Relaxed structures: amorphous Si50Y40Li10 oxide

A learned potential made each cell by melting and quenching, and DFT then relaxed it at 0 K.

A cell of the glass, with its volume free (Li4O64Si19Y16), relaxed in r2SCAN+rVV10:
103
Lattice="11.1622 0 0 0 11.1622 0 0 0 11.1622" pbc="T T T"
O 5.102 1.141 0.017
O 2.62 2.313 0.049
O 10.786 1.075 0.16
O 2.465 5.22 0.384
O 6.854 7.044 0.447
O 8.134 1.017 0.635
O 2.833 10.86 0.561
O 1.75 7.927 0.924
O 6.376 3.575 0.965
Y 4.12 3.939 1.108
O 4.478 8.352 1.131
O 6.79 9.504 1.061
Si 9.587 0.7 1.263
O 8.914 4.057 1.395
Si 6.069 8.068 1.428
O 0.379 3.811 1.684
Y 1.23 1.865 1.827
Y 10.747 8.124 1.788
O 9.73 10.303 1.829
Y 6.401 0.357 2.003
Si 7.468 3.73 2.157
Si 10.23 4.453 2.38
O 10.184 1.566 2.485
O 10.397 6.082 2.463
Y 3.034 9.359 2.45
O 3.393 2.394 2.607
O 4.636 5.26 2.83
O 4.447 11.075 2.924
O 7.365 2.392 3.045
O 7.275 5.113 3.003
O 6.151 7.504 2.983
Si 5.954 5.954 3.441
O 0.942 9.01 3.42
Si 9.1 9.997 3.434
O 1.972 0.455 3.48
O 9.312 8.402 3.514
O 7.699 10.761 3.479
Si 3.515 1.092 3.595
O 3.055 7.638 3.837
O 9.849 4.011 3.902
Li 3.181 5.774 3.954
Y 9.088 1.849 4.402
O 9.982 10.881 4.453
Si 1.679 8.066 4.568
Y 9.901 6.393 4.768
O 3.958 1.327 5.086
O 6.019 5.782 5.1
O 0.831 6.827 5.15
Y 0.805 10.943 5.366
O 3.665 4.878 5.691
O 1.376 3.47 5.754
O 1.948 9.057 5.822
O 5.8 3.171 5.919
Si 5.241 4.711 6.045
O 7.624 1.181 6.063
O 10.462 1.578 6.234
O 9.053 7.662 6.48
Si 2.463 4.214 6.649
O 9.902 5.281 6.58
Si 7.006 2.466 6.837
O 10.649 9.848 6.845
O 2.142 0.433 7.041
Y 4.158 1.388 7.14
O 8.185 3.491 7.148
Y 10.881 3.554 7.153
Y 9.176 0.302 7.42
O 4.114 7.743 7.481
Si 9.792 8.646 7.494
O 5.617 5.048 7.585
O 1.723 5.286 7.609
Y 1.957 7.528 7.557
O 3.26 3.203 7.652
Y 8.1 5.726 7.688
O 6.218 1.841 8.149
O 6.856 7.479 8.201
Si 5.295 7.655 8.535
O 10.855 7.75 8.475
O 8.774 9.49 8.474
Si 1.813 11.11 8.524
O 1.911 9.556 8.817
O 0.372 0.576 8.952
O 3.199 0.58 9.317
O 9.124 1.572 9.261
Si 5.51 4.923 9.255
O 0.107 3.148 9.516
Li 2.788 3.6 9.473
O 5.367 9.003 9.509
O 7.067 4.534 9.572
O 4.99 6.4 9.615
O 8.957 6.376 9.632
O 2.465 7.203 9.735
Si 10.661 1.687 9.786
Si 10.308 7.18 9.927
O 4.657 3.788 10
Y 6.899 2.365 10.237
Y 7.596 8.576 10.157
Y 3.402 9.052 10.399
O 0.245 6.243 10.703
Si 3.501 0.973 10.925
O 9.862 8.366 10.932
Li 0.583 4.308 11.008
Li 7.85 5.532 11.063
Si 1.844 6.614 11.084

A cell of the glass, with its volume free (Li4O61Si19Y14), relaxed in r2SCAN+rVV10:
98
Lattice="10.9439 0 0 0 10.9439 0 0 0 10.9439" pbc="T T T"
O 1.015 0.921 0.142
O 3.18 7.983 0.241
Y 10.303 8.017 0.231
O 8.173 8.539 0.295
O 0.923 3.612 0.548
O 0.943 6.334 0.645
O 4.488 0.109 0.687
Si 0.104 4.954 0.873
O 9.281 1.084 1.097
Si 4.63 8.28 1.077
Y 2.216 10.259 1.378
Si 3.763 3.614 1.523
O 5.388 4.278 1.485
O 6.793 0.958 1.66
O 5.944 9.302 1.702
O 4.839 6.805 1.836
Y 0.073 2.181 1.999
O 0.82 8.701 2.024
Si 5.548 10.882 1.975
O 2.877 4.76 2.19
O 7.291 6.032 2.182
Y 2.525 6.845 2.199
Si 8.294 0.757 2.347
O 10.473 4.566 2.335
O 3.926 2.32 2.424
Si 5.788 5.599 2.376
O 3.661 8.917 2.385
O 9.648 7.418 2.49
Y 7.648 8.256 2.722
Li 8.722 5.079 2.779
O 1.385 0.569 3.016
O 8.384 10.272 3.018
Si 0.029 7.959 3.232
O 8.659 2.012 3.345
O 5.139 0.111 3.501
O 0.958 6.71 3.712
O 5.344 5.359 3.946
O 0.674 2.709 4.064
Y 4.881 2.075 4.347
Li 4.543 9.384 4.256
O 6.26 7.852 4.388
Si 1.454 1.331 4.497
O 8.877 4.326 4.537
O 10.746 8.891 4.517
Y 0.088 4.826 4.591
Si 8.597 2.776 4.83
O 2.954 1.676 5.029
Si 5.421 6.645 5.011
O 3.885 7.167 5.303
O 7.032 2.519 5.364
O 0.924 0.484 5.778
O 9.575 2.114 5.873
Si 10.94 8.246 6.005
O 3.631 9.666 5.983
O 10.297 6.735 6.085
O 1.326 4.564 6.294
O 6.135 6.043 6.373
Si 3.197 8.196 6.432
O 1.551 8.094 6.462
O 5.188 1.372 6.576
O 3.971 4.697 6.713
Si 6.586 2.077 6.945
O 10.026 9.176 6.972
Y 10.136 0.51 7.142
Y 3.068 0.593 7.071
Si 2.506 4.287 7.327
Si 5.421 4.976 7.385
O 6.226 3.561 7.639
Li 0.117 5.362 7.611
O 7.742 1.31 7.767
O 2.681 2.742 7.786
Y 8.975 7.23 7.857
O 3.576 7.744 7.938
O 9.154 5.086 8.246
O 1.139 0.574 8.522
O 1.987 5.068 8.7
O 7.233 8.15 8.735
Li 5.273 7.453 8.759
O 5.325 5.558 8.876
O 3.946 0.003 9.068
O 10.715 7.331 9.154
O 10.248 2.849 9.316
Y 2.001 7.255 9.397
Si 9.28 4.148 9.543
O 9.829 10.827 9.491
Y 1.648 2.693 9.7
O 5.855 1.746 9.94
Si 0.467 10.871 9.859
Y 8.158 1.288 10.006
Si 5.122 0.322 10.059
O 7.883 3.522 10.135
O 6.564 10.375 10.059
Y 5.716 3.862 10.161
Si 6.961 8.764 10.188
O 1.012 9.429 10.387
O 5.553 8.057 10.623
O 9.796 5.135 10.784
O 3.598 3.325 10.868

A cell of the glass, with its volume free (Li3O62Si19Y15), relaxed in r2SCAN+rVV10:
99
Lattice="10.947 0 0 0 10.947 0 0 0 10.947" pbc="T T T"
Y 1.01 9.658 0.02
O 6.021 10.219 0.01
O 9.744 2.426 0.149
O 4.796 7.709 0.167
Y 2.485 1.832 0.268
Si 9.748 7.711 0.332
O 4.704 1.583 0.53
O 8.092 7.763 0.648
Si 2.156 4.788 0.705
O 10.239 6.23 0.688
Si 4.752 10.938 0.725
O 1.049 3.647 0.995
O 3.524 3.893 1.086
Y 7.914 9.971 1.099
O 10.181 8.852 1.455
O 1.181 0.637 1.58
O 1.956 8.716 1.601
Si 9.155 2.46 1.673
O 7.519 2.279 1.753
O 2.005 5.957 1.778
Y 8.529 5.732 2.039
Y 3.709 7.564 2.042
O 9.643 3.832 2.318
O 4.748 10.396 2.295
O 9.641 1.104 2.49
Si 3.989 4.058 2.678
O 4.63 5.55 2.725
Si 0.308 0.814 2.89
O 5.093 2.878 2.912
Si 6.695 2.951 3.018
O 7.085 4.5 3.127
Y 0.628 8.37 3.229
Y 0.706 4.576 3.304
O 7.231 10.154 3.289
O 5.418 8.164 3.48
Si 5.637 9.765 3.543
O 10.325 6.408 3.589
O 2.789 3.864 3.71
O 0.678 2.124 3.813
O 0.154 10.449 3.785
O 7.908 6.907 3.98
O 2.557 7.725 4.06
Y 5.94 6.066 4.34
O 7.113 2.125 4.379
Si 9.314 6.995 4.769
Y 9.001 10.588 4.775
O 5.06 10.39 4.935
O 9.8 8.541 4.968
O 10.347 3.905 5.155
Si 0.038 2.439 5.339
O 1.528 5.752 5.395
Si 2.698 6.908 5.446
O 4.18 6.258 5.646
Li 2.67 4.01 5.697
O 10.221 1.126 5.841
Si 6.535 2.627 5.844
O 6.001 4.146 5.806
O 9.33 6.388 6.268
Si 4.69 0.104 6.374
O 5.389 1.589 6.367
O 1.212 2.724 6.438
O 2.533 8.018 6.657
O 8.088 9.928 6.666
O 7.83 2.424 6.813
O 3.178 0.173 6.879
Y 0.13 5.039 7.053
O 0.402 9.622 7.444
O 2.766 4.705 7.536
Y 5.052 5.357 7.544
O 5.468 10.081 7.519
Y 1.274 0.87 7.628
Y 9.491 8.249 7.678
O 0.44 7.06 7.834
Si 1.408 8.353 7.771
Si 7.073 10.039 7.926
Si 8.054 1.892 8.309
O 7.171 5.506 8.444
O 5.064 7.237 8.477
O 7.253 0.542 8.638
O 9.644 1.6 8.597
O 7.455 8.76 8.836
O 9.681 4.599 8.927
Si 2.984 4.018 8.97
O 2.355 2.528 9.115
O 2.118 8.755 9.177
O 7.507 3.015 9.349
O 4.582 4.027 9.261
Si 8.124 4.574 9.374
Y 4.256 8.969 9.374
O 0.698 0.748 9.894
O 10.192 8.314 9.866
Si 10.082 1.151 10.118
O 2.22 5.044 10.056
Y 6.549 6.974 10.077
Li 5.636 2.875 10.386
Li 10.55 4.493 10.735
O 9.291 10.87 10.721
O 7.756 5.097 10.894
O 3.338 10.529 10.894

A cell of the glass, with its volume free (Li4O64Si19Y16), relaxed in r2SCAN+rVV10:
103
Lattice="11.1612 0 0 0 11.1612 0 0 0 11.1612" pbc="T T T"
O 10.23 2.204 0.487
Y 5.247 1.911 0.828
Li 7.134 5.124 0.78
Y 2.273 6.292 0.984
O 9.625 7.364 1.013
Si 2.013 0.516 1.056
O 0.309 5.345 1.13
O 3.507 11.072 1.084
O 1.899 2.135 1.345
O 5.784 3.964 1.385
O 6.967 7.051 1.445
Si 6.596 10.134 1.51
Li 0.323 9.344 1.554
O 4.609 6.352 1.82
O 5.36 9.026 1.771
O 3.219 4.364 1.927
O 8.797 4.555 1.946
Si 8.334 7.812 1.906
O 8.013 9.42 1.893
O 6.336 0.393 2.122
O 0.846 11.122 2.064
Si 4.788 4.756 2.386
Si 5.635 7.491 2.37
O 2.861 8.319 2.353
Si 2.687 2.958 2.527
Y 10.947 1.993 2.612
Li 3.652 10.015 2.748
O 4.042 2.162 2.855
Y 10.662 6.109 3.05
O 1.649 6.218 3.191
O 8.695 2.197 3.352
Si 8.742 3.83 3.429
O 8.742 7.295 3.353
O 0.55 8.555 3.541
O 1.493 3.094 3.561
Si 1.976 7.75 3.572
O 10.319 4.076 3.933
O 5.044 4.7 3.923
O 5.97 7.569 3.906
O 2.972 10.935 4.262
O 7.816 4.561 4.525
O 10.937 1.255 4.729
Y 0.951 10.473 4.774
Y 4.313 1.262 4.894
Li 6.174 3.802 4.987
Y 8.614 0.687 5.059
Y 7.545 6.696 5.118
O 2.503 7.65 5.141
O 6.494 0.987 5.415
O 9.872 9.965 5.366
Y 0.577 3.256 5.561
O 9.801 7.11 5.601
O 2.719 2.93 5.878
O 0.956 5.468 5.983
Si 2.24 6.435 6.204
Si 9.534 8.637 6.22
O 3.6 5.517 6.41
O 7.891 8.609 6.392
O 5.16 3.2 6.476
Si 3.722 3.87 6.719
O 1.728 10.221 6.871
O 4.246 0.435 7.032
O 8.647 1.612 7.061
O 10.192 3.858 7.242
Y 6.231 1.509 7.522
Y 10.452 6.144 7.494
O 10.417 8.49 7.607
O 8.133 6.218 7.733
O 1.969 7.089 7.693
Si 2.872 11.065 7.672
Si 8.978 2.976 7.832
O 7.511 3.705 7.891
O 2.058 1.253 8.167
O 3.297 3.932 8.294
Y 7.151 8.358 8.493
O 7.056 10.635 8.5
O 5.769 5.548 8.627
Si 7.301 5.156 8.707
Y 1.193 8.867 8.836
Y 3.85 6.437 8.932
O 3.084 10.131 8.986
O 10.826 0.953 9.225
O 5.17 8.156 9.289
Si 1.19 1.438 9.495
O 9.216 2.8 9.46
O 1.303 3.039 9.835
Si 2.894 3.578 9.844
O 10.476 6.451 9.757
Si 7.16 0.089 9.976
O 6.364 1.486 9.978
O 8.537 8.355 10.06
O 7.934 5.094 10.196
Si 9.725 1.487 10.302
O 2.652 7.772 10.425
O 3.796 2.462 10.502
O 2.966 5.065 10.461
O 8.658 0.319 10.569
Si 9.943 7.8 10.558
O 1.547 0.391 10.672
O 11.153 8.858 10.713
Y 4.095 9.329 10.726
O 6.396 10.222 11.025
Y 9.911 4.526 11.105

A cell of the glass, with its volume free (Li4O64Si19Y16), relaxed in r2SCAN+rVV10:
103
Lattice="11.0563 0 0 0 11.0563 0 0 0 11.0563" pbc="T T T"
O 8.12 1.119 0.244
O 7.2 3.604 0.429
Y 5.731 5.479 0.572
O 2.156 10.454 0.64
Si 2.881 0.836 0.757
O 4.475 0.461 0.949
O 9.717 3.172 0.907
Y 0.623 8.953 0.933
Si 8.251 2.559 1.11
Y 0.894 3.025 1.082
O 6.716 9.204 1.108
O 9.815 10.245 1.208
O 0.574 5.138 1.345
Y 4.02 9.204 1.332
Y 9.513 5.634 1.536
O 3.533 4.89 1.714
O 7.57 6.601 1.754
O 5.185 7.347 1.927
O 2.45 1.612 2.13
Si 6.695 7.872 2.21
O 2.274 8.172 2.215
O 10.529 7.53 2.278
O 7.866 2.294 2.664
O 5.913 4.667 2.718
Y 1.62 6.214 2.812
Si 4.344 4.59 3.071
Y 4.334 1.14 3.308
O 10.965 2.315 3.354
Y 9.505 9.223 3.409
O 4.032 10.043 3.388
O 6.429 0.31 3.533
O 9.372 4.574 3.604
O 7.198 8.548 3.576
O 0.469 10.091 3.723
Si 7.736 1.179 3.899
O 4.105 3.275 3.967
Si 10.661 3.69 4.113
O 1.005 4.525 4.141
O 9.043 0.261 4.166
O 3.73 5.742 4.178
Y 2.337 9.098 4.358
Y 7.305 4.233 4.477
Y 0.171 0.721 5.015
O 1.22 7.249 4.991
Y 5.79 9.749 5.017
O 7.415 2.155 5.153
O 4.32 8.05 5.313
O 2.173 1.826 5.421
O 6.127 5.968 5.377
Si 4.622 6.49 5.409
O 9.797 8.292 5.435
O 4.492 0.52 5.564
Y 2.583 4.069 5.645
O 10.311 3.274 5.704
Si 10.979 7.287 5.948
O 10.382 5.801 6.083
O 1.876 10.204 6.187
Si 3.469 1.451 6.367
O 7.287 10.093 6.491
O 8.075 4.505 6.581
Li 7.64 0.942 6.673
Si 9.664 4.482 6.659
O 3.881 5.752 6.722
O 4.078 2.871 6.85
Li 7.045 6.035 7.138
O 10.227 11.007 7.132
Y 8.935 9.154 7.309
O 0.14 7.849 7.497
O 1.731 4.052 7.645
Si 2.511 10.322 7.653
O 2.903 0.853 7.83
O 3.971 9.623 7.857
O 8.332 7.218 8.121
O 10.116 4.292 8.204
O 8.601 1.633 8.267
O 0.265 2.021 8.261
Si 3.843 6.26 8.316
O 5.071 7.366 8.324
Si 10.083 0.997 8.362
O 2.417 7.031 8.38
Si 0.5 3.598 8.578
Si 1.191 8.017 8.758
O 1.56 9.617 8.758
Y 3.496 2.991 9.045
Si 4.632 8.771 9.059
Y 7.326 3.13 9.209
O 7.002 5.242 9.267
O 4.09 5.133 9.432
O 5.468 2.269 9.453
Si 8.08 6.436 9.503
O 5.901 9.698 9.615
O 10.275 0.346 9.881
O 0.894 3.934 10.077
O 8.376 9.764 10.106
O 0.573 7.682 10.19
Li 0.299 5.746 10.447
O 9.309 6.032 10.443
O 7.032 7.423 10.381
O 3.818 8.395 10.366
Li 5.581 0.739 10.487
Si 7.019 9.012 10.58
O 2.49 1.894 10.671
Si 9.174 10.941 10.974

A cell of the glass, with its volume free (Li4O61Si19Y14), relaxed in r2SCAN+rVV10:
98
Lattice="10.8832 0 0 0 10.8832 0 0 0 10.8832" pbc="T T T"
O 2.927 8.681 0.243
O 10.215 3.753 0.378
Y 9.747 0.621 0.528
O 5.92 0.844 0.509
O 2.443 1.283 0.565
Si 3.412 4.535 0.721
O 9.543 7.904 0.672
O 3.392 6.176 0.81
Si 2.236 7.338 0.836
O 4.835 3.957 1.133
Li 4.267 1.886 1.153
O 7.976 4.765 1.164
O 0.519 10.25 1.314
O 8.47 2.13 1.599
Si 9.024 3.686 1.608
O 8.359 9.983 1.617
Si 1.543 0.62 1.726
Li 0.59 3.608 1.938
O 2.388 4.003 1.919
Y 6.179 5.522 1.868
Si 8.833 8.449 2.03
O 0.384 1.701 2.21
O 1.779 7.508 2.342
O 7.377 7.736 2.384
Y 6.983 0.683 2.547
O 5.012 7.235 2.945
O 2.373 10.806 2.923
O 9.862 3.987 2.964
O 3.809 2.048 3.136
O 9.774 8.118 3.289
Si 3.064 3.432 3.363
Y 0.882 9.233 3.436
O 5.811 9.755 3.373
Si 6.189 8.183 3.478
O 6.905 5.065 3.907
O 3.864 4.666 4.002
Y 3.149 6.765 3.993
Y 4.033 0.115 4.341
O 8.438 0.858 4.274
Y 10.324 2.228 4.346
O 1.703 3.265 4.334
O 5.96 1.339 4.49
O 1.153 5.944 4.665
O 2.745 8.866 4.709
O 0.018 10.736 4.742
Y 9.681 6.164 4.925
O 6.662 7.748 5.015
O 7.987 3.079 5.232
Si 7.35 1.568 5.276
Si 1.274 4.495 5.428
Si 7.128 4.507 5.395
O 10.61 4.138 5.705
Li 4.208 4.619 5.892
O 4.306 6.875 6.004
O 8.129 5.44 6.266
Si 10.729 10.789 6.335
O 5.909 4.214 6.44
Si 5.733 7.553 6.374
O 9.858 7.765 6.373
O 3.729 0.066 6.53
O 0.015 1.508 6.606
O 2.377 4.542 6.613
O 7.361 1.18 6.832
Y 3.019 8.712 6.846
O 5.482 9.069 6.885
O 0.849 9.65 7.027
O 9.371 10.431 7.151
O 1.31 7.228 7.41
Si 0.034 8.22 7.465
Y 7.337 10.022 7.741
O 6.306 6.892 7.801
Si 4.01 0.43 8.086
Y 9.264 1.778 8.055
O 3.295 1.773 8.464
Y 6.835 4.616 8.458
Y 2.188 5.576 8.505
O 5.541 0.377 8.721
O 3.494 7.383 8.82
O 8.799 3.737 8.938
O 3.366 9.956 8.86
O 0.512 4.165 8.973
O 10.48 8.389 9.046
Si 6.46 7.492 9.398
O 7.678 8.535 9.357
O 6.238 2.827 9.469
O 7.869 0.598 9.647
O 10.651 1.293 9.627
Y 1.693 2.29 9.661
Si 10.011 4.419 9.752
O 9.655 6 9.774
Si 3.787 8.648 9.764
Si 6.364 1.308 9.884
O 2.882 4.168 10.144
O 5.374 8.577 10.09
O 6.42 6.105 10.186
Si 10.351 7.358 10.286
O 1.017 6.886 10.698
Li 6.999 9.73 10.819
